Relaxed point defects in NiPt2P6 (Pbca)

Each is one defect in a periodic cell, named by the atoms that it adds and removes. Nearby atoms may have rearranged, and its site needn't be the most stable one. Unless it was free, the lattice is the bulk crystal's, which may come from another functional.

One Ni vacancy (Ni15P96Pt32, charge -1, atomic moments summing to 0.6 μB), loosely relaxed in r2SCAN:
143
Lattice="0 0 11.3001 0 -11.294 5.6501 16.9219 0 0" pbc="T T T"
Pt 11.258 -0.005 0.007
P 3.399 -0.615 0.588
P 14.873 -0.568 0.649
P 9.044 -0.663 0.654
P 7.887 -3.485 2.165
P 2.125 -3.443 2.209
P 13.498 -3.425 2.205
P 0.549 -0.727 2.2
P 6.327 -0.613 2.206
P 11.903 -0.609 2.209
Pt 14.133 -5.629 2.829
Pt 5.674 -2.836 2.818
Pt 11.254 -2.808 2.829
Pt 2.774 -0.02 2.808
Ni 8.461 -0.001 2.821
Ni 0.005 -2.836 2.852
P 5.024 -5.036 3.436
P 10.59 -5.034 3.435
P 3.433 -2.214 3.429
P 14.8 -2.206 3.441
P 16.347 -4.989 3.488
P 9.041 -2.161 3.481
P 6.325 -7.877 5.042
P 0.551 -7.815 5.008
P 11.886 -7.848 5.03
P 2.117 -5.056 5.033
P 7.878 -4.984 4.994
P 13.48 -5.02 5.03
P 0.58 -2.153 4.993
P 6.336 -2.223 5.041
P 11.9 -2.204 5.034
Pt 2.763 -8.477 5.638
Ni 8.456 -8.472 5.65
Pt 5.665 -5.645 5.637
Ni 16.916 -5.644 5.64
Pt 2.794 -2.827 5.632
Ni 8.462 -2.823 5.65
Ni 0 -0.001 5.649
Pt 14.115 -8.447 5.661
Pt 11.249 -5.647 5.658
Pt 14.129 -2.821 5.657
Pt 11.253 -0.005 5.66
P 3.437 -0.623 6.249
P 5.002 -9.095 6.26
P 10.585 -9.073 6.257
P 3.429 -6.274 6.257
P 9.04 -6.311 6.303
P 14.79 -6.23 6.257
P 16.342 -3.492 6.284
P 5.023 -3.442 6.264
P 10.59 -3.42 6.26
P 9.041 -0.663 6.306
P 14.805 -0.594 6.264
P 16.286 -9.08 6.35
P 7.879 -9.135 7.814
P 0.571 -6.314 7.814
P 7.887 -3.484 7.816
P 0.579 -0.652 7.817
P 2.102 -9.091 7.854
P 13.486 -9.078 7.864
P 6.332 -6.261 7.859
P 11.9 -6.257 7.86
P 2.128 -3.441 7.853
P 13.496 -3.423 7.866
P 6.332 -0.61 7.86
P 11.906 -0.609 7.864
Pt 14.127 -11.279 8.491
Pt 5.666 -8.487 8.464
Pt 11.25 -8.456 8.481
Ni 16.915 -8.44 8.491
Pt 2.79 -5.666 8.462
Ni 8.462 -5.647 8.473
Pt 14.135 -5.625 8.482
Ni 0.008 -2.855 8.457
Pt 5.673 -2.837 8.467
Pt 11.259 -2.807 8.485
Pt 2.797 -0.012 8.452
Ni 8.462 0.001 8.476
P 5.017 -10.685 9.081
P 10.59 -10.684 9.086
P 16.344 -10.642 9.131
P 3.427 -7.869 9.078
P 14.795 -7.851 9.092
P 9.036 -7.81 9.131
P 5.025 -5.037 9.086
P 10.592 -5.033 9.087
P 16.353 -4.981 9.134
P 3.437 -2.214 9.082
P 9.045 -2.16 9.132
P 14.821 -2.202 9.091
P 7.88 -10.632 10.641
P 7.884 -4.984 10.643
P 0.638 -2.215 10.598
P 2.117 -10.702 10.683
P 13.485 -10.674 10.697
P 6.334 -7.874 10.688
P 11.902 -7.852 10.684
P 0.583 -7.803 10.664
P 2.133 -5.066 10.688
P 13.494 -5.022 10.688
P 6.339 -2.221 10.691
P 11.923 -2.199 10.688
Pt 5.668 -11.29 11.285
Pt 2.797 -8.477 11.286
Ni 8.462 -8.473 11.297
Pt 14.132 -8.472 11.312
Ni 0.007 -5.651 11.308
Pt 5.674 -5.647 11.289
Pt 11.258 -5.649 11.309
Pt 2.81 -2.849 11.285
Ni 8.468 -2.822 11.297
Pt 14.162 -2.82 11.306
P 5.025 -9.092 11.913
P 10.589 -9.072 11.907
P 3.443 -6.276 11.915
P 14.806 -6.241 11.912
P 16.373 -3.48 11.94
P 5.038 -3.446 11.917
P 10.599 -3.418 11.905
P 16.344 -9.142 11.954
P 9.046 -6.311 11.952
P 2.122 -9.086 13.504
P 7.882 -9.133 13.465
P 13.491 -9.079 13.516
P 0.576 -6.305 13.46
P 6.334 -6.26 13.512
P 11.9 -6.258 13.51
Pt 14.148 -11.273 14.138
Pt 5.668 -8.485 14.118
Pt 11.25 -8.458 14.131
Ni 16.917 -8.458 14.096
Pt 2.792 -5.661 14.114
Ni 8.462 -5.647 14.123
P 5.02 -10.684 14.737
P 10.595 -10.682 14.74
P 16.373 -10.567 14.747
P 3.425 -7.867 14.74
P 14.797 -7.849 14.737
P 9.036 -7.81 14.781
P 2.05 -10.728 16.296
P 7.879 -10.631 16.293
P 13.523 -10.68 16.358
Pt 5.663 -11.289 16.939

One Ni vacancy (Ni15P96Pt32, charge +1, atomic moments summing to 0.7 μB), loosely relaxed in r2SCAN:
143
Lattice="0 0 11.3001 0 -11.294 5.6501 16.9219 0 0" pbc="T T T"
Pt 11.26 -0.001 0.012
P 3.413 -0.625 0.587
P 9.046 -0.661 0.654
P 14.843 -0.557 0.665
P 7.891 -3.485 2.166
P 2.133 -3.448 2.212
P 13.488 -3.428 2.212
P 0.551 -0.743 2.241
P 6.33 -0.615 2.202
P 11.894 -0.609 2.217
Pt 14.129 -5.627 2.835
Pt 5.679 -2.84 2.815
Pt 11.253 -2.809 2.836
Pt 2.774 -0.026 2.801
Ni 8.46 -0.001 2.823
Ni 0.001 -2.846 2.854
P 5.028 -5.038 3.433
P 10.585 -5.032 3.438
P 3.442 -2.218 3.428
P 14.789 -2.208 3.447
P 16.343 -4.994 3.489
P 9.042 -2.161 3.484
P 6.327 -7.877 5.035
P 0.561 -7.813 4.989
P 11.876 -7.847 5.032
P 2.118 -5.062 5.033
P 7.877 -4.985 4.995
P 13.47 -5.019 5.034
P 0.586 -2.162 5.005
P 6.341 -2.227 5.037
P 11.897 -2.204 5.041
Pt 2.766 -8.481 5.629
Ni 8.452 -8.475 5.649
Pt 5.665 -5.648 5.635
Ni 16.914 -5.641 5.646
Pt 2.797 -2.825 5.633
Ni 8.462 -2.823 5.65
Ni 0.001 0 5.649
Pt 5.671 0.001 5.629
Pt 14.101 -8.44 5.658
Pt 11.246 -5.646 5.661
Pt 14.128 -2.821 5.665
Pt 11.252 -0.002 5.666
P 3.451 -0.621 6.242
P 5.004 -9.094 6.253
P 10.577 -9.07 6.261
P 16.264 -9.04 6.322
P 3.434 -6.274 6.253
P 9.039 -6.31 6.304
P 14.784 -6.221 6.261
P 16.335 -3.484 6.297
P 5.027 -3.443 6.262
P 10.585 -3.418 6.265
P 9.042 -0.662 6.305
P 14.8 -0.59 6.264
P 2.11 -9.095 7.847
P 7.876 -9.137 7.814
P 0.573 -6.309 7.81
P 7.891 -3.486 7.817
P 0.587 -0.652 7.821
P 13.474 -9.074 7.866
P 6.334 -6.263 7.855
P 11.895 -6.255 7.864
P 2.138 -3.446 7.857
P 13.494 -3.422 7.872
P 6.339 -0.615 7.853
P 11.905 -0.606 7.869
Pt 2.806 -0.019 8.443
Pt 14.118 -11.275 8.502
Pt 5.661 -8.488 8.458
Pt 11.244 -8.455 8.483
Ni 16.911 -8.46 8.475
Pt 2.793 -5.672 8.459
Ni 8.462 -5.647 8.473
Pt 14.131 -5.622 8.487
Ni 0.013 -2.835 8.472
Pt 5.679 -2.839 8.463
Pt 11.262 -2.807 8.489
Ni 8.463 0 8.473
P 5.018 -10.689 9.076
P 10.584 -10.679 9.093
P 16.336 -10.642 9.126
P 3.429 -7.873 9.075
P 9.032 -7.809 9.129
P 14.785 -7.849 9.09
P 5.028 -5.039 9.083
P 10.589 -5.031 9.091
P 16.35 -4.986 9.137
P 3.449 -2.22 9.081
P 9.047 -2.158 9.132
P 14.814 -2.199 9.1
P 7.881 -10.632 10.641
P 0.589 -7.81 10.65
P 7.885 -4.984 10.642
P 0.659 -2.256 10.625
P 2.124 -10.704 10.683
P 13.472 -10.674 10.704
P 6.338 -7.877 10.682
P 11.896 -7.851 10.684
P 2.14 -5.073 10.685
P 13.489 -5.02 10.693
P 6.346 -2.224 10.685
P 11.92 -2.201 10.693
Pt 2.796 -8.474 11.282
Ni 8.461 -8.471 11.297
Pt 14.126 -8.471 11.313
Ni 0.01 -5.653 11.301
Pt 5.678 -5.648 11.285
Pt 11.259 -5.646 11.312
Pt 2.822 -2.854 11.288
Ni 8.471 -2.82 11.297
Pt 14.157 -2.814 11.317
Pt 5.662 0.001 11.284
P 5.027 -9.091 11.905
P 10.583 -9.068 11.909
P 16.337 -9.132 11.942
P 3.454 -6.275 11.912
P 14.806 -6.233 11.913
P 5.047 -3.447 11.915
P 10.597 -3.417 11.911
P 9.047 -6.309 11.951
P 16.362 -3.482 11.958
P 2.134 -9.085 13.5
P 7.882 -9.133 13.462
P 13.482 -9.076 13.518
P 0.58 -6.3 13.458
P 6.339 -6.262 13.508
P 11.896 -6.256 13.513
Pt 14.149 -11.268 14.146
Pt 5.67 -8.485 14.11
Pt 11.245 -8.454 14.132
Ni 0 -8.448 14.092
Pt 2.795 -5.666 14.11
Ni 8.462 -5.647 14.123
P 5.03 -10.685 14.729
P 10.594 -10.679 14.744
P 16.372 -10.552 14.706
P 3.435 -7.866 14.734
P 14.79 -7.846 14.734
P 9.032 -7.809 14.78
P 2.08 -10.737 16.281
P 7.877 -10.633 16.293
P 13.51 -10.669 16.36

One Pt vacancy (Ni16P96Pt31, charge +2), loosely relaxed in r2SCAN:
143
Lattice="0 0 11.3001 0 -11.294 5.6501 16.9219 0 0" pbc="T T T"
P 9.016 -0.657 0.617
P 14.791 -0.601 0.608
P 3.452 -0.548 0.641
P 7.891 -3.499 2.175
P 2.128 -3.421 2.219
P 13.49 -3.438 2.21
P 0.572 -0.655 2.176
P 6.331 -0.668 2.211
P 11.894 -0.618 2.194
Pt 14.129 -5.636 2.831
Pt 5.669 -2.854 2.835
Ni 0.001 -2.817 2.831
Pt 11.254 -2.818 2.823
Pt 2.789 0 2.836
Ni 8.445 -0.011 2.799
P 10.592 -5.041 3.43
P 14.795 -2.211 3.44
P 5.019 -5.048 3.452
P 16.338 -4.98 3.484
P 3.434 -2.206 3.451
P 9.044 -2.168 3.473
P 6.317 -7.914 5.046
P 11.891 -7.861 5.023
P 0.559 -7.795 4.996
P 2.113 -5.043 5.044
P 7.868 -5.007 4.991
P 13.48 -5.032 5.033
P 0.583 -2.158 5.004
P 11.904 -2.215 5.026
P 6.342 -2.23 5.063
Pt 2.762 -8.454 5.64
Ni 8.441 -8.491 5.633
Pt 11.25 -5.66 5.648
Ni 8.462 -2.83 5.645
Pt 11.255 -0.012 5.64
Ni 16.916 -11.288 5.655
Pt 14.118 -8.479 5.656
Pt 5.653 -5.656 5.65
Ni 16.915 -5.639 5.654
Pt 2.795 -2.816 5.658
Pt 14.13 -2.829 5.659
P 4.954 -9.12 6.236
P 10.569 -9.077 6.242
P 16.327 -9.128 6.308
P 3.423 -6.259 6.272
P 9.041 -6.317 6.295
P 14.79 -6.248 6.259
P 16.339 -3.479 6.31
P 5.022 -3.44 6.281
P 10.588 -3.43 6.252
P 9.052 -0.665 6.275
P 3.442 -0.607 6.287
P 14.797 -0.6 6.26
P 7.878 -9.146 7.801
P 0.572 -6.303 7.824
P 7.89 -3.488 7.817
P 0.582 -0.652 7.824
P 11.901 -0.619 7.846
P 2.109 -9.074 7.869
P 13.479 -9.088 7.857
P 6.327 -6.27 7.863
P 11.898 -6.265 7.85
P 2.133 -3.424 7.878
P 13.489 -3.438 7.859
P 6.336 -0.592 7.896
Ni 8.47 -0.005 8.446
Pt 14.129 -11.285 8.48
Pt 5.66 -8.509 8.454
Pt 11.244 -8.464 8.468
Ni 16.911 -8.466 8.479
Ni 8.458 -5.655 8.468
Pt 2.789 -5.647 8.472
Pt 14.128 -5.637 8.481
Ni 0.009 -2.818 8.483
Pt 5.681 -2.818 8.49
Pt 11.258 -2.817 8.472
P 5.032 -10.704 9.067
P 10.589 -10.689 9.073
P 16.339 -10.625 9.141
P 3.429 -7.855 9.085
P 14.786 -7.86 9.085
P 9.035 -7.816 9.115
P 5.025 -5.032 9.09
P 10.592 -5.039 9.078
P 16.339 -4.981 9.138
P 3.447 -2.193 9.101
P 9.052 -2.166 9.119
P 14.798 -2.211 9.088
P 7.872 -10.641 10.629
P 0.578 -7.803 10.647
P 7.885 -4.988 10.632
P 2.117 -10.693 10.712
P 13.486 -10.678 10.682
P 6.338 -7.871 10.683
P 11.901 -7.861 10.672
P 2.122 -5.033 10.701
P 13.486 -5.031 10.682
P 6.406 -2.254 10.738
P 0.595 -2.154 10.658
P 11.905 -2.211 10.674
Ni 0.002 -11.288 11.312
Pt 5.664 -11.29 11.298
Pt 2.789 -8.459 11.292
Ni 8.458 -8.469 11.282
Pt 14.128 -8.476 11.305
Pt 11.259 -5.658 11.299
Ni 0.001 -5.639 11.305
Pt 5.672 -5.634 11.292
Pt 2.819 -2.796 11.299
Ni 8.484 -2.836 11.302
Pt 14.134 -2.826 11.308
Pt 11.243 -0.01 11.292
P 5.018 -9.08 11.906
P 10.588 -9.073 11.894
P 3.44 -6.246 11.92
P 14.796 -6.248 11.908
P 5.03 -3.418 11.931
P 10.602 -3.431 11.905
P 16.336 -9.124 11.957
P 9.051 -6.303 11.95
P 16.345 -3.48 11.96
P 2.127 -9.075 13.519
P 7.886 -9.131 13.45
P 13.483 -9.087 13.505
P 0.573 -6.301 13.471
P 11.901 -6.266 13.503
P 6.336 -6.247 13.508
Pt 2.804 -11.288 14.149
Pt 14.13 -11.285 14.131
Pt 5.675 -8.464 14.112
Pt 11.25 -8.464 14.119
Ni 16.917 -8.462 14.128
Ni 8.464 -5.656 14.12
Pt 2.788 -5.648 14.121
P 10.591 -10.684 14.72
P 14.785 -7.859 14.737
P 3.431 -7.848 14.739
P 5.067 -10.635 14.794
P 16.346 -10.626 14.791
P 9.039 -7.819 14.771
P 7.845 -10.659 16.208
P 13.477 -10.68 16.332
P 2.115 -10.679 16.354

One Pt vacancy (Ni16P96Pt31, charge -2, atomic moments summing to 1.5 μB), loosely relaxed in r2SCAN:
143
Lattice="0 0 11.3001 0 -11.294 5.6501 16.9219 0 0" pbc="T T T"
Ni -0.001 0 0.003
Pt 11.238 -0.004 0.001
P 3.495 -0.586 0.625
P 8.985 -0.645 0.626
P 14.792 -0.604 0.606
P 6.323 -0.625 2.137
P 7.878 -3.484 2.159
P 2.136 -3.425 2.212
P 13.484 -3.438 2.207
P 0.584 -0.66 2.167
P 11.886 -0.614 2.202
Pt 14.13 -5.639 2.829
Ni 0.002 -2.822 2.826
Pt 5.669 -2.831 2.824
Pt 11.25 -2.816 2.829
Pt 2.79 -0.008 2.826
P 5.027 -5.035 3.442
P 10.582 -5.038 3.435
P 3.44 -2.204 3.442
P 14.796 -2.214 3.434
P 16.346 -4.988 3.482
P 9.028 -2.158 3.47
P 11.886 -7.857 5.034
P 0.574 -7.8 4.993
P 2.131 -5.043 5.046
P 7.877 -4.989 4.99
P 13.483 -5.033 5.031
P 0.582 -2.156 4.997
P 6.335 -2.215 5.044
P 11.894 -2.208 5.031
P 6.314 -7.906 5.062
Pt 2.785 -8.46 5.646
Ni 8.455 -8.478 5.642
Pt 5.666 -5.649 5.643
Pt 2.795 -2.812 5.646
Ni 8.459 -2.826 5.637
Pt 14.123 -8.481 5.654
Pt 11.25 -5.651 5.657
Ni 16.918 -5.646 5.651
Pt 14.13 -2.832 5.655
Pt 11.254 -0.007 5.651
P 5.01 -9.188 6.246
P 10.567 -9.078 6.253
P 16.342 -9.137 6.303
P 3.439 -6.269 6.27
P 9.034 -6.31 6.306
P 14.792 -6.252 6.256
P 16.346 -3.486 6.306
P 5.029 -3.439 6.268
P 10.58 -3.426 6.255
P 9.04 -0.67 6.288
P 3.444 -0.609 6.281
P 14.795 -0.604 6.258
P 7.875 -9.144 7.802
P 0.579 -6.309 7.817
P 7.877 -3.478 7.817
P 0.581 -0.663 7.814
P 2.129 -9.083 7.863
P 13.481 -9.088 7.856
P 6.33 -6.264 7.861
P 11.89 -6.262 7.859
P 2.136 -3.426 7.871
P 13.484 -3.438 7.858
P 6.317 -0.585 7.899
P 11.89 -0.614 7.857
Ni 8.451 -11.291 8.465
Pt 14.129 -11.286 8.477
Ni -0.001 -8.469 8.471
Pt 5.67 -8.49 8.462
Pt 11.249 -8.464 8.475
Pt 2.793 -5.658 8.472
Ni 8.456 -5.64 8.474
Pt 14.129 -5.639 8.479
Ni 0.001 -2.822 8.479
Pt 5.671 -2.823 8.476
Pt 11.249 -2.816 8.48
Pt 2.799 -0.006 8.482
Ni 8.47 -0.007 8.46
P 5.05 -10.702 9.061
P 10.582 -10.684 9.082
P 16.346 -10.634 9.132
P 3.442 -7.863 9.087
P 14.792 -7.864 9.083
P 9.028 -7.814 9.123
P 5.029 -5.026 9.09
P 10.581 -5.038 9.087
P 16.345 -4.987 9.135
P 3.447 -2.196 9.1
P 9.034 -2.159 9.13
P 14.797 -2.214 9.086
P 7.878 -10.631 10.632
P 0.581 -7.806 10.646
P 7.878 -4.972 10.644
P 2.129 -10.689 10.703
P 13.484 -10.681 10.681
P 6.332 -7.864 10.691
P 11.891 -7.857 10.68
P 2.13 -5.04 10.694
P 13.486 -5.035 10.683
P 0.59 -2.151 10.652
P 11.892 -2.208 10.685
P 6.37 -2.14 10.7
Pt 5.667 -11.284 11.296
Ni 16.92 -11.293 11.301
Pt 2.793 -8.46 11.297
Ni 8.457 -8.471 11.297
Pt 14.128 -8.481 11.303
Pt 11.253 -5.654 11.307
Ni 0.001 -5.65 11.302
Pt 5.669 -5.629 11.292
Pt 2.804 -2.803 11.295
Ni 8.464 -2.834 11.298
Pt 14.13 -2.832 11.305
P 5.026 -9.086 11.919
P 10.58 -9.077 11.904
P 3.441 -6.254 11.919
P 14.796 -6.254 11.907
P 5.053 -3.396 11.899
P 10.585 -3.428 11.908
P 16.344 -9.14 11.952
P 9.036 -6.311 11.951
P 16.348 -3.487 11.953
P 2.138 -9.081 13.522
P 7.878 -9.14 13.462
P 13.482 -9.087 13.507
P 0.581 -6.314 13.469
P 6.333 -6.251 13.511
P 11.892 -6.264 13.51
Pt 14.128 -11.286 14.13
Ni -0.001 -8.473 14.126
Pt 5.673 -8.479 14.119
Pt 11.247 -8.465 14.128
Pt 2.792 -5.657 14.123
Ni 8.46 -5.649 14.122
P 10.575 -10.684 14.734
P 3.444 -7.858 14.749
P 14.793 -7.865 14.734
P 16.35 -10.633 14.787
P 9.028 -7.822 14.784
P 5.063 -10.664 14.862
P 7.796 -10.636 16.219
P 13.478 -10.683 16.334
P 2.151 -10.703 16.361

One Pt vacancy (Ni16P96Pt31, charge +1, atomic moments summing to 0.6 μB), loosely relaxed in r2SCAN:
143
Lattice="0 0 11.3001 0 -11.294 5.6501 16.9219 0 0" pbc="T T T"
P 9.006 -0.651 0.607
P 3.452 -0.578 0.635
P 14.79 -0.6 0.612
P 7.888 -3.496 2.173
P 2.125 -3.424 2.219
P 13.488 -3.438 2.209
P 0.575 -0.658 2.178
P 6.319 -0.658 2.193
P 11.888 -0.617 2.192
Pt 14.13 -5.637 2.832
Pt 5.664 -2.851 2.833
Ni 0 -2.819 2.831
Pt 11.252 -2.817 2.823
Pt 2.788 -0.005 2.837
Ni 8.439 -0.006 2.794
P 10.591 -5.04 3.43
P 14.794 -2.213 3.439
P 5.021 -5.048 3.454
P 16.341 -4.982 3.484
P 3.432 -2.208 3.452
P 9.039 -2.163 3.47
P 11.889 -7.861 5.024
P 0.563 -7.798 4.995
P 2.121 -5.043 5.043
P 7.873 -4.999 4.99
P 13.483 -5.031 5.034
P 0.583 -2.158 5.003
P 11.902 -2.213 5.026
P 6.313 -7.901 5.051
P 6.34 -2.225 5.06
Pt 2.768 -8.454 5.645
Ni 8.442 -8.486 5.631
Pt 11.252 -5.657 5.649
Ni 8.462 -2.825 5.642
Pt 11.252 -0.012 5.639
Ni 16.916 -11.29 5.656
Pt 14.117 -8.478 5.658
Pt 5.664 -5.65 5.654
Ni 16.917 -5.642 5.653
Pt 2.796 -2.814 5.659
Pt 14.131 -2.829 5.659
P 4.973 -9.13 6.238
P 10.565 -9.077 6.242
P 16.33 -9.132 6.306
P 3.429 -6.26 6.271
P 9.042 -6.313 6.293
P 14.792 -6.249 6.259
P 16.341 -3.482 6.308
P 5.025 -3.439 6.282
P 10.589 -3.428 6.251
P 9.048 -0.664 6.274
P 3.444 -0.604 6.287
P 14.795 -0.601 6.261
P 7.872 -9.143 7.797
P 0.576 -6.306 7.822
P 7.887 -3.484 7.814
P 0.584 -0.653 7.824
P 11.902 -0.618 7.844
P 2.116 -9.079 7.869
P 13.479 -9.088 7.859
P 6.326 -6.263 7.866
P 11.898 -6.265 7.851
P 2.133 -3.425 7.876
P 13.491 -3.438 7.859
P 6.334 -0.586 7.898
Ni 8.475 -0.007 8.442
Pt 14.125 -11.288 8.482
Pt 5.664 -8.495 8.463
Pt 11.243 -8.464 8.467
Ni 16.915 -8.468 8.478
Ni 8.46 -5.651 8.465
Pt 2.79 -5.65 8.471
Pt 14.13 -5.639 8.482
Ni 0.008 -2.819 8.482
Pt 5.679 -2.811 8.493
Pt 11.258 -2.817 8.471
P 5.031 -10.695 9.06
P 10.583 -10.687 9.071
P 16.339 -10.63 9.14
P 3.433 -7.855 9.086
P 14.789 -7.862 9.086
P 9.033 -7.816 9.113
P 5.025 -5.026 9.092
P 10.592 -5.039 9.078
P 16.342 -4.984 9.137
P 3.443 -2.196 9.104
P 9.051 -2.164 9.117
P 14.799 -2.212 9.089
P 7.872 -10.637 10.624
P 0.58 -7.805 10.649
P 7.885 -4.987 10.632
P 2.12 -10.69 10.715
P 13.485 -10.678 10.683
P 6.339 -7.869 10.688
P 11.899 -7.86 10.671
P 2.125 -5.036 10.696
P 13.487 -5.032 10.683
P 6.399 -2.25 10.741
P 0.588 -2.156 10.658
P 11.903 -2.21 10.674
Ni 0.001 -11.29 11.312
Pt 5.665 -11.286 11.294
Pt 2.792 -8.46 11.294
Ni 8.458 -8.468 11.284
Pt 14.128 -8.476 11.308
Pt 11.258 -5.657 11.3
Ni 0.003 -5.643 11.304
Pt 5.675 -5.632 11.295
Pt 2.805 -2.802 11.3
Ni 8.479 -2.837 11.298
Pt 14.133 -2.828 11.308
Pt 11.239 -0.01 11.289
P 5.021 -9.08 11.911
P 10.587 -9.075 11.894
P 3.44 -6.251 11.919
P 9.049 -6.304 11.95
P 14.797 -6.249 11.909
P 5.023 -3.417 11.931
P 10.598 -3.43 11.904
P 16.338 -9.13 11.957
P 16.344 -3.485 11.96
P 2.132 -9.077 13.522
P 7.885 -9.13 13.451
P 13.484 -9.088 13.507
P 0.577 -6.304 13.47
P 11.9 -6.264 13.503
P 6.336 -6.249 13.51
Pt 14.13 -11.287 14.133
Pt 5.675 -8.467 14.118
Pt 11.25 -8.463 14.118
Ni 16.919 -8.466 14.127
Pt 2.791 -5.651 14.12
Ni 8.463 -5.653 14.12
Pt 2.806 -11.291 14.153
P 10.59 -10.685 14.719
P 14.788 -7.861 14.737
P 3.435 -7.85 14.744
P 5.077 -10.634 14.826
P 16.347 -10.627 14.791
P 9.038 -7.817 14.773
P 7.829 -10.658 16.187
P 13.477 -10.68 16.334
P 2.124 -10.689 16.362

One Pt vacancy (Ni16P96Pt31, charge -1, atomic moments summing to 2 μB), loosely relaxed in r2SCAN:
143
Lattice="0 0 11.3001 0 -11.294 5.6501 16.9219 0 0" pbc="T T T"
P 8.994 -0.654 0.617
P 3.491 -0.561 0.644
P 14.791 -0.602 0.608
P 7.883 -3.492 2.167
P 2.134 -3.421 2.215
P 13.487 -3.438 2.208
P 0.578 -0.655 2.171
P 6.328 -0.664 2.172
P 11.889 -0.616 2.197
Pt 14.13 -5.638 2.831
Ni 0.001 -2.818 2.829
Pt 5.668 -2.847 2.839
Pt 11.253 -2.817 2.825
Pt 2.784 -0.004 2.83
Ni 8.449 -0.008 2.809
P 5.023 -5.044 3.449
P 10.586 -5.039 3.433
P 3.437 -2.203 3.448
P 14.795 -2.213 3.437
P 16.343 -4.984 3.483
P 9.034 -2.164 3.472
P 11.885 -7.86 5.029
P 0.564 -7.795 4.993
P 2.125 -5.039 5.043
P 7.873 -4.998 4.992
P 13.482 -5.031 5.033
P 0.584 -2.153 5.001
P 11.898 -2.212 5.029
P 6.31 -7.913 5.051
P 6.336 -2.219 5.056
Ni 8.448 -8.488 5.636
Pt 2.769 -8.448 5.639
Pt 5.661 -5.653 5.649
Ni 8.46 -2.828 5.641
Pt 11.254 -0.012 5.644
Ni 16.92 -11.291 5.654
Pt 14.12 -8.48 5.657
Pt 11.249 -5.655 5.652
Ni 16.916 -5.642 5.652
Pt 2.796 -2.811 5.653
Pt 14.131 -2.829 5.658
P 4.965 -9.155 6.233
P 10.564 -9.081 6.246
P 16.336 -9.132 6.305
P 3.431 -6.261 6.27
P 9.036 -6.316 6.301
P 14.79 -6.251 6.258
P 16.345 -3.481 6.308
P 5.026 -3.441 6.276
P 10.584 -3.429 6.253
P 9.044 -0.67 6.284
P 3.444 -0.604 6.284
P 14.795 -0.601 6.26
P 7.871 -9.153 7.795
P 0.577 -6.305 7.821
P 7.881 -3.483 7.817
P 0.583 -0.655 7.82
P 2.121 -9.077 7.863
P 13.478 -9.088 7.857
P 6.326 -6.27 7.862
P 11.893 -6.265 7.854
P 2.138 -3.42 7.877
P 13.486 -3.438 7.859
P 6.321 -0.58 7.902
P 11.895 -0.616 7.852
Pt 14.127 -11.285 8.481
Pt 5.665 -8.501 8.456
Pt 11.243 -8.465 8.471
Ni 16.916 -8.466 8.475
Pt 2.793 -5.65 8.472
Ni 8.457 -5.648 8.47
Pt 14.129 -5.639 8.481
Ni 0.005 -2.818 8.481
Pt 5.676 -2.818 8.484
Pt 11.252 -2.817 8.476
Ni 8.477 -0.008 8.452
P 5.042 -10.71 9.06
P 10.583 -10.689 9.076
P 16.341 -10.631 9.136
P 3.438 -7.858 9.085
P 14.789 -7.863 9.085
P 9.025 -7.821 9.116
P 5.031 -5.026 9.092
P 10.585 -5.04 9.082
P 16.344 -4.983 9.136
P 3.451 -2.189 9.106
P 9.042 -2.164 9.127
P 14.797 -2.213 9.088
P 7.876 -10.64 10.629
P 0.581 -7.802 10.646
P 7.884 -4.982 10.64
P 2.126 -10.688 10.707
P 13.484 -10.679 10.683
P 6.334 -7.865 10.684
P 11.894 -7.862 10.676
P 2.131 -5.033 10.697
P 13.486 -5.032 10.683
P 6.407 -2.184 10.72
P 11.898 -2.212 10.681
P 0.595 -2.149 10.656
Ni -0.001 -11.289 11.307
Pt 5.668 -11.285 11.297
Pt 2.794 -8.459 11.292
Ni 8.457 -8.473 11.289
Pt 14.129 -8.479 11.306
Pt 11.255 -5.66 11.302
Ni 0.002 -5.644 11.303
Pt 5.673 -5.63 11.291
Pt 2.812 -2.794 11.3
Ni 8.479 -2.846 11.301
Pt 14.133 -2.829 11.307
Pt 11.239 -0.009 11.296
P 5.024 -9.085 11.909
P 10.583 -9.081 11.899
P 14.796 -6.251 11.908
P 3.443 -6.25 11.917
P 5.052 -3.4 11.914
P 10.596 -3.434 11.908
P 16.342 -9.133 11.954
P 9.04 -6.312 11.951
P 16.349 -3.483 11.956
P 2.133 -9.076 13.519
P 7.88 -9.139 13.457
P 13.481 -9.087 13.507
P 0.578 -6.307 13.47
P 11.896 -6.265 13.506
P 6.336 -6.247 13.509
Pt 2.802 -11.291 14.137
Pt 14.128 -11.286 14.133
Pt 5.674 -8.469 14.106
Pt 11.246 -8.464 14.122
Ni 16.917 -8.467 14.126
Pt 2.791 -5.651 14.118
Ni 8.462 -5.652 14.122
P 10.582 -10.685 14.728
P 3.439 -7.851 14.741
P 14.788 -7.863 14.737
P 5.063 -10.635 14.836
P 16.348 -10.629 14.79
P 9.031 -7.822 14.779
P 7.805 -10.657 16.2
P 13.477 -10.682 16.335
P 2.141 -10.692 16.363
